Relaxed structures: amorphous Ge16Te38Se28S18

A learned potential made each cell by melting and quenching, and DFT then relaxed it at 0 K.

A cell of the glass, with its volume free (16 Ge, 18 S, 28 Se and 38 Te atoms), relaxed in r2SCAN+rVV10:
100
Lattice="14.7777 0 0 0 14.7777 0 0 0 14.7777" pbc="T T T"
Se 5.061 7.001 0.236
Te 10.998 3.07 0.312
Ge 1.116 5.219 0.885
S 1.325 7.491 0.941
Ge 12.247 9.149 0.883
Se 10.044 10.09 0.863
Se 13.695 12.33 1.069
Se 7.729 0.255 1.31
Te 9.872 6.151 1.347
Se 3.28 4.273 1.364
Te 1.239 11.748 2.043
Te 1.213 1.703 2.346
Se 7.659 5.063 2.409
Ge 6.09 6.823 2.411
S 3.694 9.52 2.439
S 14.48 5.099 2.627
Ge 0.062 7.322 2.777
Se 6.393 12.267 2.915
Te 4.299 13.807 3.019
Te 13.491 0.685 3.093
S 7.16 8.693 3.06
Se 12.982 8.794 3.134
Te 10.942 13.261 3.209
Te 9.751 10.737 3.281
Se 8.955 2.003 3.565
Ge 5.525 10.162 3.586
Se 4.442 6.093 3.963
Ge 3.371 8.178 4.225
Te 11.281 5.383 4.312
Se 5.301 0.909 4.386
Te 0.964 11.405 4.766
Te 1.99 2.652 4.85
Se 1.147 7.729 4.909
Te 9.122 14.547 4.852
Se 9.379 6.949 5.036
Te 10.537 2.979 5.397
Te 13.742 0.409 5.841
Se 4.622 9.527 5.762
Te 12.594 11.933 5.854
Se 14.577 2.925 6.011
Te 1.815 13.623 6.115
Te 10.755 8.646 6.326
Te 6.358 4.184 6.488
Ge 4.994 0.122 6.646
Se 4.278 12.703 6.753
Te 10.054 12.06 7.021
S 7.014 0.443 7.572
Te 4.525 6.772 7.714
S 3.488 1.35 7.793
Te 13.763 6.182 7.929
Te 13.672 10.297 7.906
Te 8.6 4.055 8.118
Te 2.434 8.519 8.214
Ge 4.704 3.16 8.258
Se 10.488 14.173 8.417
Se 3.012 4.801 8.456
Te 11.045 7.045 8.622
S 0.014 14.723 8.917
Te 11.844 2.895 9.266
S 7.736 11.957 9.488
S 2.048 11.897 9.567
Ge 6.528 0.696 9.745
Se 13.823 7.632 10.051
Se 13.062 11.481 10.071
Te 8.44 7.971 10.167
Ge 0.17 12.906 10.236
S 5.65 2.715 10.253
Te 7.46 5.349 10.324
Ge 9.274 13.429 10.316
S 0.712 2.94 10.517
Te 1.62 7.513 10.683
S 4.909 10.304 10.707
Se 4.827 14.114 10.662
Ge 14.35 1.007 10.838
S 8.344 0.582 11.013
Ge 6.131 12.166 11
Te 11.642 4.984 11.127
Se 12.05 1.262 11.247
Ge 2.924 11.04 11.416
Se 10.333 12.36 12.099
Se 0.283 14.055 12.328
S 3.314 4.849 12.37
Te 10.396 7.911 12.403
Ge 1.592 3.408 12.49
Se 1.666 9.34 12.499
Te 9.757 3.691 12.707
S 3.121 12.552 13.075
Se 7.126 12.034 13.198
S 2.707 1.708 13.459
Se 14.661 4.395 13.806
Te 8.327 6.637 13.751
S 6.169 3.105 13.973
Ge 3.997 3.467 14.016
Te 6.543 8.852 14.062
Te 6.104 0.675 14.23
Te 9.594 14.01 14.184
Te 12.029 0.554 14.543
Se 12.206 7.115 14.51
S 13.549 10.577 14.493
Te 4.849 11.612 14.471

A cell of the glass, with its volume free (16 Ge, 18 S, 28 Se and 38 Te atoms), relaxed in r2SCAN+rVV10:
100
Lattice="14.6049 0 0 0 14.6049 0 0 0 14.6049" pbc="T T T"
Se 1 8.793 0.091
Se 10.191 5.792 0.158
S 2.972 3.241 1.004
Te 13.774 3.486 1.025
Se 5.964 0.776 1.442
Se 14.204 5.863 1.478
Te 9.63 11.62 1.675
Te 9.992 14.328 1.925
Se 7.075 8.858 2.037
Se 13.026 9.571 2.004
Se 3.735 7.237 2.211
Se 4.221 11.85 2.19
Te 13.683 12.003 2.164
Se 2.134 14.516 2.642
Se 12.063 2.55 2.667
Ge 4.483 14.107 2.848
Te 1.557 2.404 2.863
Te 7.384 1.924 3.188
Te 6.315 4.519 3.29
Te 1.434 7.452 3.256
Te 7.768 10.933 3.65
Te 11.269 9.151 3.839
Te 8.986 4.917 4.139
Te 13.607 0.803 4.218
Te 1.764 10.238 4.447
Te 4.53 10.72 4.631
Te 10.755 13.486 4.643
Te 12.353 5.136 4.653
S 5.223 14.227 4.95
Te 8.497 7.346 5.27
Te 13.147 7.768 5.344
S 8.579 12.995 5.325
Te 4.525 1.813 5.642
Te 4.736 6.728 5.874
Te 11.144 1.305 6.147
Te 2.318 5.534 6.239
Te 13.847 3.813 6.556
S 7.073 9.583 6.8
Te 13.006 11.716 6.838
Te 14.527 14.109 6.832
Se 8.651 1.14 7.098
Te 1.455 9.498 7.092
Se 2.356 13.189 7.065
Te 4.266 9.256 7.274
Ge 3.106 0.79 7.622
Se 6.583 4.314 7.637
Se 5.833 12.758 7.733
Te 7.813 6.514 7.911
Te 11.472 8.267 8.097
Se 1.215 2.019 8.196
Se 10.077 4.976 8.294
Se 9.572 11.949 8.264
Ge 8.532 3.133 8.351
Ge 7.385 11.072 8.373
Te 2.62 4.536 8.859
Te 13.82 6.892 8.96
Te 12.544 3.561 9.076
Te 12.144 0.793 9.409
S 4.354 0.97 9.529
Se 3.212 6.91 9.833
Te 13.029 11.614 9.791
Ge 5.295 13.595 9.857
Ge 10.52 10.97 10.184
S 8.315 2.212 10.396
Se 10.303 8.605 10.367
S 5.281 7.036 10.537
Se 6.812 10.108 10.454
Se 0.983 13.991 10.787
S 3.991 12.11 10.924
Se 1.716 9.515 11.012
S 7.114 13.916 11.12
S 8.314 5.683 11.434
Te 14.508 7.679 11.437
S 5.142 3.714 11.705
S 12.48 1.182 11.827
Ge 7.381 3.655 11.785
Ge 7.562 11.856 11.863
Ge 0.077 1.088 12.139
Se 1.319 3.135 12.066
S 9.807 11.925 12.098
Ge 2.797 13.47 12.215
Ge 4.956 5.835 12.437
Te 12.967 10.777 12.873
Ge 0.972 10.507 13.036
Se 4.122 0.571 13.221
Te 11.306 4.156 13.221
S 2.885 6.046 13.233
S 8.354 8.743 13.234
Ge 8.253 6.537 13.499
S 4.577 9.267 13.516
Se 9.937 1.976 13.682
Ge 2.304 1.952 13.911
S 6.7 11.773 13.928
Se 7.842 2.891 14.018
Se 2.197 12.184 14.086
S 0.497 0.652 14.312
Se 6.195 5.939 14.502
Ge 6.616 9.571 14.456
Ge 3.205 7.852 14.559
Te 12.273 12.941 14.558

A cell of the glass, with its volume free (16 Ge, 18 S, 28 Se and 38 Te atoms), relaxed in r2SCAN+rVV10:
100
Lattice="14.8107 0 0 0 14.8107 0 0 0 14.8107" pbc="T T T"
Se 14.458 6.475 0.065
Te 5.132 0.648 0.416
Ge 11.803 2.664 0.459
Se 3.607 7.518 0.549
Te 10.988 10.957 0.636
S 13.421 9.966 0.698
Te 5.532 11.155 0.731
Te 8.237 12.315 0.937
Se 9.881 1.358 1.009
Se 6.286 2.719 1.209
S 11.153 7.076 1.448
Te 7.473 6.881 1.625
Te 4.28 4.272 1.947
Te 14.455 14.044 2.123
Te 1.656 1.166 2.412
Se 12.177 3.661 2.573
Se 1.564 5.022 2.845
Te 4.155 8.139 3.039
Ge 10.355 2.251 3.147
Te 14.778 6.894 3.289
Te 1.667 9.341 3.264
Te 4.839 11.765 3.296
Te 4.985 14.606 3.306
Ge 10.587 8.059 3.383
Se 8.224 8.474 3.424
Se 7.535 14.672 3.767
S 8.727 3.503 3.992
Te 0.475 12.201 3.961
Te 11.574 10.381 4.082
S 10.853 0.474 4.399
Te 5.454 5.021 4.423
Te 0.76 2.711 4.54
S 11.356 6.467 4.744
Ge 7.587 1.888 5.051
Se 5.418 2.71 5.521
S 0.09 6.532 5.751
Se 13.073 9.505 6.033
Te 0.825 0.354 6.151
S 7.242 10.98 6.233
Te 13.442 13.38 6.183
S 11.873 3.294 6.358
Ge 10.784 1.313 6.479
Te 2.225 7.336 6.46
Ge 11.6 7.723 6.588
Te 3.753 12.768 6.675
Se 8.606 5.201 6.952
Se 7.914 12.972 6.95
Se 8.529 1.51 7.208
Te 3.454 5.044 7.204
Se 9.643 8.909 7.155
Ge 10.76 4.605 7.783
Se 6.125 7.753 7.835
Se 11.83 14.61 7.905
Ge 6.173 10.123 8.002
Se 3.848 10.666 8.115
S 12.209 6.289 8.185
Ge 8.416 7.192 8.188
Te 4.58 14.741 8.388
Te 0.324 1.808 8.52
Ge 8.665 12.267 9.097
Se 0.599 11.295 9.428
Se 10.888 11.488 9.458
Te 2.082 14.72 9.699
Se 10.477 3.416 9.8
S 6.551 4.01 9.798
Te 2.389 5.175 9.792
Te 14.003 9.298 9.925
S 7.229 10.718 9.886
S 9.016 6.843 10.328
S 8.534 14.158 10.297
Te 3.167 7.699 10.463
Ge 8.579 4.632 10.553
Te 14.032 13.285 10.568
Se 0.001 3.184 11.249
Se 11.919 0.673 11.287
Te 5.634 7.217 11.706
Se 10.529 11.227 11.772
Ge 6.144 3.693 12.001
Te 2.463 2.155 12.207
Se 0.38 8.824 12.174
Te 3.408 12.996 12.21
Ge 9.446 13.335 12.157
Te 4.381 10.354 12.339
Se 5.226 1.541 12.415
Ge 13.098 2.354 12.557
S 8.274 3.992 12.679
S 11.572 8.044 12.917
S 4.937 5.328 13.003
S 10.818 0.013 13.1
Te 13.905 12.327 13.097
Te 1.636 6.182 13.171
Se 11.617 4.045 13.362
Se 7.503 13.172 13.456
Ge 13.555 8.454 13.892
Se 8.022 8.258 14.335
Te 1.526 13.172 14.266
Te 2.01 3.683 14.486
S 13.571 1.467 14.564
Ge 10.35 8.501 14.736
Te 2.8 9.87 14.665

A cell of the glass, with its volume free (16 Ge, 18 S, 28 Se and 38 Te atoms), relaxed in r2SCAN+rVV10:
100
Lattice="14.7322 0 0 0 14.7322 0 0 0 14.7322" pbc="T T T"
Ge 5.443 13.586 0.185
Te 3.792 3.346 0.261
Te 11.641 1.827 0.384
S 13.822 8.93 0.485
Te 8.639 4.963 0.739
Se 2.22 11.664 0.883
S 10.663 6.264 0.991
Se 14.368 5.217 1.113
Se 7.589 8.719 1.188
Ge 9.683 9.783 1.259
S 9.691 12.053 1.397
S 4.202 0.136 1.541
Se 2.564 7.73 1.501
Ge 0.194 7.44 1.745
Se 6.202 12.047 1.819
Te 0.144 1.559 2.106
Te 13.379 12.676 2.446
Te 10.656 0.393 2.567
Te 7.284 2.214 2.748
Te 5.05 3.821 2.682
Te 0.857 10.991 2.924
S 10.926 9.173 2.996
Te 0.893 4.118 3.086
Ge 10.562 6.965 3.125
Ge 5.27 13.741 3.199
Ge 7.344 8.326 3.521
Te 1.909 0.243 4.015
S 8.55 6.506 4.038
Se 5.192 7.598 4.043
Te 14.262 7.991 4.194
S 6.605 0.447 4.282
Te 11.88 2.102 4.393
Te 4.222 10.143 4.434
S 7.993 10.217 4.587
Te 12.41 5.962 4.655
Se 10.134 3.81 4.974
Se 3.971 12.928 5.001
Te 10.231 12.645 5.392
Se 12.233 11.085 5.566
Te 14.5 14.401 5.598
Ge 6.278 10.333 6.034
Te 6.554 4.281 6.417
Se 0.639 5.086 6.637
Se 10.106 8.039 6.679
Se 11.068 14.705 6.706
Te 2.651 8.864 7.053
Te 1.024 11.074 7.213
Te 2.321 3.15 7.292
S 6.336 8.594 7.429
Se 6.255 12.313 7.353
Te 4.323 5.423 7.569
Te 12.01 9.477 7.559
Te 7.129 1.955 7.765
Te 9.674 3.837 7.827
Te 4.488 0.786 7.858
Te 0.314 0.986 8.013
Te 12.357 2.594 8.113
Ge 8.417 8.569 8.271
Se 0.051 6.188 8.606
Te 10.608 13.645 9.036
Te 2.351 12.609 9.074
Se 1.88 7.555 9.224
Se 11.687 6.528 9.376
Ge 6.893 11.451 9.51
Se 12.792 12.483 9.504
S 7.784 6.885 9.601
Se 9.047 10.464 9.551
Se 4.661 1.677 10.312
S 9.266 3.837 10.376
Te 0.801 3.159 10.507
Te 4.199 5.783 10.462
Ge 9.629 6.018 10.457
Se 5.159 10.086 10.466
S 7.053 13.467 10.514
Te 11.807 1.416 10.569
Se 0.973 12.059 11.127
Te 14.001 14.065 11.225
Te 2.544 1.096 11.511
Ge 12.164 7.196 11.588
S 12.995 9.289 11.628
Te 6.297 4.378 11.735
Se 13.575 2.858 12.071
S 10.126 6.855 12.464
Ge 7.951 13.101 12.545
Se 10.32 13.242 12.455
S 1.747 8.998 12.649
Se 13.964 6.113 12.695
Ge 5.313 10.864 12.689
Ge 14.403 8.403 13.137
Se 4.031 12.811 13.137
S 7.458 11.07 13.284
Te 9.659 3.117 13.74
Te 4.785 5.598 13.696
Se 7.217 0.125 13.962
S 10.678 9.698 13.996
S 4.775 9.228 14.099
Ge 10.996 11.891 14.329
Se 1.142 1.255 14.642
Se 13.214 12.742 14.648
Ge 2.617 9.497 14.658

A cell of the glass, with its volume free (16 Ge, 18 S, 28 Se and 38 Te atoms), relaxed in r2SCAN+rVV10:
100
Lattice="14.7691 0 0 0 14.7691 0 0 0 14.7691" pbc="T T T"
S 11.04 5.267 0.093
Te 1.051 10.1 0.134
Te 5.002 1.616 0.156
Ge 13.578 13.62 0.515
Te 12.257 1.088 0.729
S 8.354 11.601 0.693
Se 8.121 0.709 1.107
Te 7.419 6.516 1.26
Te 2.29 13.364 1.519
Ge 9.985 6.599 1.581
Se 10.961 8.773 1.613
Se 13.124 7.906 1.898
Te 2.09 8.119 1.971
Se 4.945 10.097 2.116
Se 2.125 0.984 2.235
Te 3.327 5.22 2.255
Ge 6.976 11.219 2.416
S 7.303 3.777 2.553
Se 13.892 4.258 2.742
Te 14.215 12.749 3.035
Ge 8.002 14.39 3.232
S 6.202 13.102 3.3
S 9.963 13.323 3.493
S 10.568 5.715 3.554
Ge 12.749 6.223 3.621
Te 14.11 0.493 4.014
Se 10.724 2.3 4.012
Te 1.344 4.037 3.951
Se 8.143 9.919 3.986
Se 0.618 8.778 4.063
Ge 8.411 2.878 4.231
Te 5.238 4.521 4.153
Te 3.517 0.23 4.459
S 7.338 1.01 4.836
Ge 9.443 11.667 4.923
Se 11.512 10.621 5.384
Te 2.5 9.199 5.718
Se 2.004 11.775 5.744
Se 13.409 6.629 5.854
S 8.286 4.224 6.003
Se 10.739 1.241 6.116
Te 3.358 5.944 6.149
Te 1.239 0.74 6.207
Se 8.334 12.894 6.613
Se 4.999 14.123 6.786
Te 13.192 4.259 6.996
S 5.56 6.695 6.967
S 5.231 10.491 6.972
Ge 9.582 2.973 7.339
Ge 3.763 12.172 7.298
S 8.03 9.263 7.587
Te 3.854 1.722 7.698
Ge 11.554 9.993 7.682
Te 14.093 9.864 7.998
Te 14.733 12.505 8.104
Te 2.251 4.28 8.153
S 11.12 7.858 8.246
Ge 8.495 11.31 8.331
Se 13.753 1.55 8.391
Se 11.1 4.402 8.474
Se 8.056 1.925 8.829
S 10.606 11.426 9.102
Se 8.127 6.001 9.237
Ge 5.824 6.648 9.181
Ge 9.128 8.136 9.197
Ge 5.372 10.486 9.212
Te 9.73 0.109 9.476
Te 1.307 7.033 9.635
Se 3.324 11.683 9.591
S 7.045 11.821 9.935
Se 4.091 1.092 10.141
Te 0.502 2.374 10.24
Te 13.808 5.596 10.224
S 5.218 8.526 10.301
Te 13.447 13.492 10.475
Te 1.801 14.638 10.507
Te 4.676 4.806 10.585
Se 0.544 9.237 10.829
Se 8.939 9.089 11.385
Te 10.182 0.531 12.149
Te 11.176 8.303 12.255
Te 13.49 11.276 12.306
Te 6.492 5.009 12.745
Te 2.23 8.698 12.801
S 9.038 13.273 12.798
Se 10.28 5.88 12.884
Te 6.899 2.349 12.95
Te 13.715 6.251 12.963
Se 5.335 10.842 12.988
Te 13.549 1.901 13.172
Te 3.084 2.718 13.181
Se 1.397 6.249 13.425
Te 5.082 13.32 13.926
S 12.244 12.201 14.156
Se 0.911 13.899 14.154
Te 0.803 3.293 14.528
Se 4.234 7.319 14.576
S 7.668 8.529 14.634
Ge 7.653 13.512 14.567
Ge 5.556 9.252 14.753

A cell of the glass, with its volume free (16 Ge, 18 S, 28 Se and 38 Te atoms), relaxed in r2SCAN+rVV10:
100
Lattice="14.8876 0 0 0 14.8876 0 0 0 14.8876" pbc="T T T"
Te 8.708 3.528 0.162
Te 6.455 6.688 0.27
Te 6.312 2.095 0.434
Te 2.344 1.603 0.676
S 5.589 13.385 0.82
Se 10.184 1.654 1.05
S 8.557 10.128 1.349
Te 3.465 6.538 1.657
S 13.385 13.994 1.7
S 12.28 10.521 1.897
Te 2.368 9.03 1.997
Se 1.949 12.405 2.059
Se 7.452 13.391 2.096
Se 7.958 6.338 2.284
Te 5.183 3.281 2.748
Te 13.926 3.569 2.796
Ge 10.239 10.512 2.776
Se 1.581 5.195 2.914
Ge 8.017 8.606 2.929
Ge 12.522 12.435 3.046
Ge 0.269 13.758 3.085
Te 12.069 5.594 3.375
Se 13.594 7.636 3.427
Se 1.113 0.927 3.835
Se 6.052 9.585 3.818
Se 10.292 12.651 3.831
Te 3.813 0.288 3.934
Te 12.306 1.667 4.021
S 9.876 8.825 4.193
Te 3.29 12.466 4.231
Te 7.262 2.36 4.289
Te 6.748 14.507 4.268
Ge 0.741 6.86 4.412
Se 2.122 8.794 4.566
S 14.094 12.483 4.634
S 5.319 6.288 5.122
Te 10.745 3.228 5.728
Ge 5.903 8.332 5.816
S 9.722 0.961 5.862
Se 2.999 3.58 6.094
S 0.123 6.202 6.455
Ge 4.679 5.063 6.889
Se 7.972 8.425 7.014
Se 5.565 0.122 7.327
Se 4.587 9.628 7.322
Ge 1.734 5.052 7.491
Te 2.072 12.486 7.525
S 6.513 4.07 7.637
Te 11.688 6.78 7.565
Se 10.583 10.864 7.557
Te 13.022 14.639 7.604
S 1.761 14.858 7.754
Te 10.317 14.73 7.911
Te 9.296 5.611 8.222
S 3.456 6.246 8.325
Ge 6.543 9.343 8.68
Se 12.692 10.602 8.65
Ge 3.706 0.38 8.77
Te 13.208 3.714 8.764
Se 9.916 3.219 8.956
Te 7.11 0.595 9.304
Se 0.683 4.375 9.477
Ge 12.011 8.463 9.543
Se 13.534 1.298 9.567
Ge 6.001 2.951 9.554
S 7.309 11.235 9.584
Se 3.652 2.582 9.676
Ge 9.534 10.85 9.672
Se 6.377 7.516 10.209
S 0.24 10.158 10.242
Te 2.19 11.846 10.226
S 9.968 8.825 10.513
S 4.033 13.952 10.558
S 9.986 12.701 10.886
Se 13.557 7.455 11.085
Te 2.693 7.831 11.517
Te 9.371 3.128 11.597
Te 6.633 4.333 11.605
Te 11.932 5.521 11.698
S 13.538 13.257 11.747
Ge 14.296 11.153 12.045
Te 1.994 14.782 11.98
Se 11.485 1.281 12.186
Te 5.314 8.526 12.275
Ge 11.583 12.368 12.443
Te 2.971 4.638 12.551
Te 7.63 0.431 12.796
Se 12.305 10.163 12.842
Te 13.918 3.293 13.013
Te 3.744 1.865 13.102
Te 8.477 7.489 13.277
Te 6.662 12.849 13.648
Se 1.179 11.151 13.651
Te 1.407 8.618 13.834
Ge 10.082 0.428 13.877
Se 0.909 4.798 14.01
Te 0.097 0.839 14.181
Te 11.796 5.607 14.494
Se 10.721 13.119 14.509
Se 10.443 7.79 14.807
